Relaxed structures from a DFT study of these cases:
- the etch reaction AgCl(s) + SMe2(g) → AgCl(SMe2)(g) of bulk AgCl (Fm-3m)
- the reaction Ag* + Cl* + SMe2(g) → Ag vacancy + AgCl(SMe2)(g) at a top Ag atom (originally bonded to 4 Cl) on AgCl(100)
- the reaction Ag* + SMe2(g) → Ag(SMe2)* at a top Ag atom (originally bonded to 4 Cl) on AgCl(100)
- a top Ag atom (originally bonded to 4 Cl) carrying 1 SMe2 on AgCl(100)
- the reaction Ag(SMe2)* + Cl* → Ag vacancy + AgCl(SMe2)(g) at a top Ag atom (originally bonded to 4 Cl) on AgCl(100)
- the reaction Ag* + Cl* → Ag vacancy + AgCl(g) at a top Ag atom (originally bonded to 4 Cl) on AgCl(100)

They can include metastable forms and reference structures, such as a clean host or a free molecule. Learned potentials proposed many of the starting structures, and made any amorphous part.

A slab (Ag48C2Cl48H6S), relaxed in r2SCAN+rVV10 with the first 24 atoms held:
105
Lattice="14.0213 0 0 5.3928 12.9428 0 0 0 27.5" pbc="T T F"
Cl 13.381 0.359 6.003
Cl 8.549 1.81 6.003
Cl 2.591 2.523 6
Cl 11.781 3.973 6.004
Cl 5.829 4.673 6.002
Cl 15.015 6.129 6.002
Cl 9.067 6.83 6.003
Cl 4.235 8.28 6.004
Cl 12.298 8.995 6
Cl 7.466 10.445 6.003
Cl 15.536 11.145 6.001
Cl 10.701 12.6 6.002
Ag 2.151 0.053 6.426
Ag 11.001 1.276 6.421
Ag 5.385 2.205 6.422
Ag 14.23 3.431 6.425
Ag 8.618 4.361 6.425
Ag 3.445 5.585 6.424
Ag 11.858 6.525 6.427
Ag 6.687 7.746 6.421
Ag 15.091 8.678 6.423
Ag 9.914 9.901 6.424
Ag 18.325 10.831 6.424
Ag 13.153 12.059 6.423
Ag 0.032 0.023 8.671
Ag 8.636 1.049 8.663
Ag 3.266 2.152 8.661
Ag 11.872 3.226 8.65
Ag 15.112 5.388 8.668
Ag 9.74 6.474 8.671
Ag 4.325 7.547 8.671
Ag 12.959 8.634 8.681
Ag 7.527 9.674 8.675
Ag 16.207 10.806 8.672
Ag 10.774 11.85 8.653
Ag 6.51 4.321 8.751
Cl 11.308 0.535 9.008
Cl 5.988 1.697 9.018
Cl 14.563 2.703 9.005
Cl 9.187 3.808 9.026
Cl 3.799 4.827 9.025
Cl 12.437 5.969 9.005
Cl 6.982 6.932 9.043
Cl 15.688 8.119 9.006
Cl 10.189 9.139 8.999
Cl 4.895 10.278 9.007
Cl 13.442 11.297 8.998
Cl 8.127 12.43 9.002
Cl 11.893 3.274 11.427
Cl 10.724 11.854 11.43
Cl 14.026 0.058 11.457
Cl 8.623 1.049 11.45
Cl 3.243 2.185 11.47
Cl 15.062 5.434 11.461
Cl 9.711 6.539 11.491
Cl 4.327 7.554 11.47
Cl 12.936 8.681 11.477
Cl 7.5 9.726 11.468
Cl 16.197 10.839 11.468
Ag 3.777 4.87 11.747
Ag 11.308 0.592 11.85
Ag 5.941 1.604 11.78
Ag 14.563 2.752 11.843
Ag 9.241 3.801 11.792
Ag 12.399 6.012 11.839
Ag 15.668 8.145 11.794
Ag 10.191 9.205 11.838
Ag 4.837 10.303 11.849
Ag 13.442 11.335 11.812
Ag 8.066 12.451 11.834
Cl 6.567 4.267 11.873
Ag 6.98 7.025 11.871
Ag 12.352 2.557 13.991
Ag 10.112 5.804 14.036
Ag 11.26 11.231 14.006
Ag 5.821 12.27 14.036
Ag 9.153 0.571 14.073
Ag 3.53 1.531 14.066
Ag 15.329 4.864 14.073
Ag 4.852 6.992 14.1
Ag 13.219 8.017 14.117
Ag 7.987 9.137 14.064
Ag 16.535 10.171 14.061
Cl 5.96 0.877 14.409
Cl 9.587 3.055 14.389
Ag 6.731 3.783 14.398
Cl 3.944 4.658 14.432
Cl 11.984 0.009 14.486
Cl 1.088 2.222 14.506
Cl 12.604 5.197 14.489
Cl 7.675 6.666 14.547
Cl 15.662 7.596 14.457
Cl 10.826 8.754 14.527
Cl 5.022 9.524 14.494
Cl 14.031 11.091 14.497
Cl 8.26 11.671 14.498
H 7.497 1.36 16.728
H 4.943 2.05 16.797
S 6.746 3.646 16.885
H 8.814 2.511 17.071
H 4.386 3.718 17.08
C 7.788 2.235 17.309
C 5.135 2.974 17.343
H 7.698 2.034 18.376
H 5.118 2.794 18.418

A slab (Ag48C2Cl48H6S), relaxed in r2SCAN+rVV10 with the first 24 atoms held:
105
Lattice="14.0213 0 0 5.3928 12.9428 0 0 0 27.5" pbc="T T F"
Cl 13.381 0.359 6.003
Cl 8.549 1.81 6.003
Cl 2.591 2.523 6
Cl 11.781 3.973 6.004
Cl 5.829 4.673 6.002
Cl 15.015 6.129 6.002
Cl 9.067 6.83 6.003
Cl 4.235 8.28 6.004
Cl 12.298 8.995 6
Cl 7.466 10.445 6.003
Cl 15.536 11.145 6.001
Cl 10.701 12.6 6.002
Ag 2.151 0.053 6.426
Ag 11.001 1.276 6.421
Ag 5.385 2.205 6.422
Ag 14.23 3.431 6.425
Ag 8.618 4.361 6.425
Ag 3.445 5.585 6.424
Ag 11.858 6.525 6.427
Ag 6.687 7.746 6.421
Ag 15.091 8.678 6.423
Ag 9.914 9.901 6.424
Ag 18.325 10.831 6.424
Ag 13.153 12.059 6.423
Ag 11.855 3.222 8.643
Ag 0.041 0.016 8.671
Ag 8.639 1.054 8.657
Ag 3.263 2.17 8.672
Ag 6.509 4.321 8.722
Ag 15.123 5.384 8.662
Ag 9.737 6.46 8.706
Ag 4.32 7.545 8.663
Ag 12.96 8.642 8.676
Ag 7.53 9.69 8.688
Ag 16.203 10.799 8.672
Ag 10.786 11.835 8.687
Cl 11.309 0.524 9.005
Cl 5.975 1.681 9.014
Cl 14.561 2.694 8.995
Cl 9.169 3.809 9.029
Cl 3.809 4.831 9.032
Cl 12.442 5.969 9.002
Cl 6.985 6.955 9.033
Cl 15.687 8.118 9.001
Cl 10.18 9.122 9.013
Cl 4.9 10.282 9.008
Cl 13.433 11.311 9.001
Cl 8.161 12.435 8.994
Cl 8.602 1.068 11.445
Cl 11.861 3.241 11.404
Cl 0.049 0.053 11.454
Cl 3.236 2.205 11.498
Cl 15.079 5.411 11.452
Cl 9.721 6.475 11.55
Cl 4.3 7.57 11.461
Cl 12.974 8.701 11.466
Cl 7.489 9.74 11.502
Cl 16.185 10.846 11.464
Cl 10.743 11.82 11.5
Ag 5.917 1.59 11.743
Ag 11.345 0.583 11.844
Ag 14.538 2.741 11.808
Cl 6.548 4.312 11.77
Ag 3.75 4.894 11.796
Ag 12.424 6.007 11.784
Ag 6.986 7.049 11.815
Ag 15.657 8.147 11.811
Ag 10.201 9.129 11.821
Ag 13.451 11.347 11.845
Ag 8.105 12.454 11.799
Ag 9.214 3.754 11.852
Ag 4.829 10.308 11.856
Ag 9.195 0.395 13.984
Ag 12.41 2.6 13.98
Ag 3.497 1.69 14.114
Ag 15.316 4.929 14.113
Ag 9.78 5.574 14.143
Ag 4.83 6.949 14.051
Ag 13.152 8.004 14.107
Ag 8.127 9.397 14.11
Ag 16.56 10.118 14.054
Ag 11.395 11.541 14.143
Ag 5.789 12.208 14.053
Ag 6.825 3.914 14.262
Cl 6.009 1.137 14.435
Cl 9.746 2.843 14.434
Cl 12.358 5.377 14.412
Cl 15.012 2.408 14.541
Cl 4.044 4.583 14.483
Cl 7.635 6.939 14.524
Cl 15.63 7.501 14.466
Cl 10.845 9.081 14.491
Cl 4.998 9.481 14.508
Cl 8.239 11.936 14.542
Cl 17.399 12.891 14.452
Cl 14.098 10.954 14.562
S 7.501 4.207 16.623
H 8.16 1.962 16.918
H 6.063 6.037 17.009
H 6.411 2.127 17.185
H 5.175 4.509 17.203
C 7.385 2.573 17.378
C 6.106 5.03 17.42
H 7.571 2.658 18.448
H 6.285 5.08 18.494

A slab (Ag48C2Cl48H6S), relaxed in r2SCAN+rVV10 with the first 24 atoms held:
105
Lattice="14.0213 0 0 5.3928 12.9428 0 0 0 27.5" pbc="T T F"
Cl 13.381 0.359 6.003
Cl 8.549 1.81 6.003
Cl 2.591 2.523 6
Cl 11.781 3.973 6.004
Cl 5.829 4.673 6.002
Cl 15.015 6.129 6.002
Cl 9.067 6.83 6.003
Cl 4.235 8.28 6.004
Cl 12.298 8.995 6
Cl 7.466 10.445 6.003
Cl 15.536 11.145 6.001
Cl 10.701 12.6 6.002
Ag 2.151 0.053 6.426
Ag 11.001 1.276 6.421
Ag 5.385 2.205 6.422
Ag 14.23 3.431 6.425
Ag 8.618 4.361 6.425
Ag 3.445 5.585 6.424
Ag 11.858 6.525 6.427
Ag 6.687 7.746 6.421
Ag 15.091 8.678 6.423
Ag 9.914 9.901 6.424
Ag 18.325 10.831 6.424
Ag 13.153 12.059 6.423
Ag 0.031 0.016 8.679
Ag 8.621 1.048 8.666
Ag 3.257 2.174 8.66
Ag 11.854 3.225 8.662
Ag 6.491 4.31 8.743
Ag 15.118 5.385 8.67
Ag 9.749 6.471 8.663
Ag 4.295 7.536 8.679
Ag 12.96 8.637 8.669
Ag 7.537 9.695 8.679
Ag 16.192 10.794 8.672
Ag 10.766 11.849 8.663
Cl 11.31 0.527 9.002
Cl 5.962 1.68 9.028
Cl 14.545 2.704 9.005
Cl 9.168 3.794 9.016
Cl 3.797 4.836 9.04
Cl 12.44 5.956 9.003
Cl 6.98 6.945 9.014
Cl 15.668 8.117 9.012
Cl 10.195 9.145 9.006
Cl 4.89 10.26 9.009
Cl 13.433 11.315 9.008
Cl 8.124 12.446 9.005
Cl 14.009 0.035 11.47
Cl 8.64 1.081 11.459
Cl 3.188 2.202 11.474
Cl 11.884 3.288 11.452
Cl 15.088 5.45 11.464
Cl 9.703 6.484 11.464
Cl 4.314 7.547 11.488
Cl 12.918 8.673 11.456
Cl 7.547 9.774 11.474
Cl 16.141 10.805 11.465
Cl 10.741 11.879 11.457
Ag 7.013 7.042 11.732
Ag 11.343 0.585 11.798
Ag 5.883 1.588 11.809
Ag 14.547 2.77 11.839
Ag 9.172 3.771 11.773
Cl 6.472 4.251 11.797
Ag 12.367 5.989 11.833
Ag 10.212 9.198 11.842
Ag 4.807 10.248 11.792
Ag 3.76 4.905 11.858
Ag 15.61 8.135 11.864
Ag 13.457 11.374 11.854
Ag 8.027 12.454 11.851
Ag 3.659 1.511 14.005
Ag 12.195 2.582 14.031
Ag 13.412 7.977 14.032
Ag 11.275 11.187 14
Ag 8.9 0.407 14.083
Ag 15.402 4.791 14.075
Ag 10.102 5.991 14.089
Ag 4.663 6.761 14.105
Ag 7.971 9.369 14.109
Ag 16.607 10.2 14.051
Ag 5.829 12.48 14.134
Ag 6.887 3.829 14.302
Cl 6.457 1.019 14.429
Cl 9.742 3.493 14.438
Cl 7.181 6.874 14.411
Cl 14.678 2.019 14.52
Cl 3.77 4.086 14.528
Cl 12.959 5.495 14.494
Cl 16.267 7.618 14.49
Cl 10.525 8.511 14.487
Cl 5.281 10.074 14.457
Cl 13.763 10.519 14.497
Cl 8.727 11.949 14.532
Cl 16.732 12.907 14.47
S 6.512 4.367 16.706
H 8.474 5.656 16.937
H 5.212 2.44 17.118
H 8.846 3.931 17.158
H 6.938 2.056 17.264
C 8.14 4.725 17.395
C 6.169 2.787 17.505
H 8.053 4.861 18.472
H 6.096 2.934 18.582

A slab (Ag48C2Cl48H6S), relaxed in r2SCAN+rVV10 with the first 24 atoms held:
105
Lattice="14.0213 0 0 5.3928 12.9428 0 0 0 27.5" pbc="T T F"
Cl 13.381 0.359 6.003
Cl 8.549 1.81 6.003
Cl 2.591 2.523 6
Cl 11.781 3.973 6.004
Cl 5.829 4.673 6.002
Cl 15.015 6.129 6.002
Cl 9.067 6.83 6.003
Cl 4.235 8.28 6.004
Cl 12.298 8.995 6
Cl 7.466 10.445 6.003
Cl 15.536 11.145 6.001
Cl 10.701 12.6 6.002
Ag 2.151 0.053 6.426
Ag 11.001 1.276 6.421
Ag 5.385 2.205 6.422
Ag 14.23 3.431 6.425
Ag 8.618 4.361 6.425
Ag 3.445 5.585 6.424
Ag 11.858 6.525 6.427
Ag 6.687 7.746 6.421
Ag 15.091 8.678 6.423
Ag 9.914 9.901 6.424
Ag 18.325 10.831 6.424
Ag 13.153 12.059 6.423
Ag 3.218 2.133 8.616
Ag 9.759 6.493 8.615
Ag 8.604 1.067 8.686
Ag 11.83 3.233 8.688
Ag 15.101 5.362 8.681
Ag 12.955 8.636 8.658
Ag 7.527 9.681 8.689
Ag 16.191 10.781 8.694
Ag 10.755 11.863 8.681
Ag 5.404 12.936 8.659
Ag 6.496 4.291 8.792
Ag 4.288 7.546 8.751
Cl 11.277 0.512 8.999
Cl 5.952 1.681 9.029
Cl 14.491 2.696 9.009
Cl 9.167 3.808 9.026
Cl 3.783 4.851 9.023
Cl 12.466 5.961 8.977
Cl 6.913 6.939 9.019
Cl 15.713 8.094 9.022
Cl 10.186 9.178 9.01
Cl 4.872 10.214 9.026
Cl 13.442 11.31 8.999
Cl 8.094 12.392 8.987
Cl 9.798 6.54 11.35
Cl 13.961 0.013 11.427
Cl 3.131 2.1 11.354
Cl 12.954 8.686 11.425
Cl 8.615 1.078 11.488
Cl 11.846 3.302 11.497
Cl 15.021 5.432 11.497
Cl 7.526 9.774 11.5
Cl 16.196 10.755 11.521
Cl 10.718 11.893 11.482
Ag 3.806 4.835 11.659
Ag 7.013 6.974 11.666
Ag 11.282 0.567 11.781
Ag 5.864 1.618 11.811
Ag 9.18 3.83 11.811
Cl 4.314 7.539 11.836
Ag 15.628 8.084 11.84
Ag 4.851 10.253 11.847
Ag 13.462 11.364 11.78
Ag 14.523 2.73 11.896
Cl 6.507 4.258 11.877
Ag 12.4 6.015 11.86
Ag 10.218 9.214 11.902
Ag 8.009 12.432 11.876
Ag 3.578 1.523 13.946
Ag 10.183 5.89 13.93
Ag 12.286 2.562 14.047
Ag 13.468 8.021 14.003
Ag 11.244 11.243 14.046
Ag 5.743 12.221 14.004
Ag 15.087 4.759 14.145
Ag 8.13 9.433 14.149
Ag 8.839 0.784 14.177
Cl 3.488 4.264 14.194
Cl 7.697 6.998 14.2
Ag 16.46 10.374 14.159
Ag 4.569 7.162 14.439
Cl 11.001 8.457 14.443
Cl 11.471 0.161 14.473
Cl 6.148 1.379 14.514
Cl 0.92 1.728 14.451
Cl 9.289 3.443 14.515
Cl 13.772 11.099 14.474
Ag 6.671 4.004 14.638
Cl 8.741 11.795 14.62
Cl 12.681 5.084 14.66
Cl 15.879 7.79 14.657
Cl 5.064 9.886 14.655
S 5.573 5.658 16.219
H 3.645 4.42 16.805
H 7.472 6.938 16.81
C 4.385 4.963 17.386
C 6.677 6.477 17.388
H 3.909 5.773 17.938
H 6.12 7.237 17.934
H 4.903 4.286 18.064
H 7.09 5.736 18.071

A molecule (AgC2ClH6S), relaxed in r2SCAN+rVV10:
11
AgC2ClH6S
Ag 1.795 -0.043 -1.409
Cl 3.981 -0.2 -2.012
S -0.45 0.111 -0.778
C -0.508 1.4 0.487
C -0.763 -1.345 0.247
H -0.281 2.342 -0.006
H -1.513 1.44 0.906
H 0.226 1.209 1.267
H -0.703 -2.213 -0.405
H -1.765 -1.273 0.668
H -0.019 -1.428 1.036
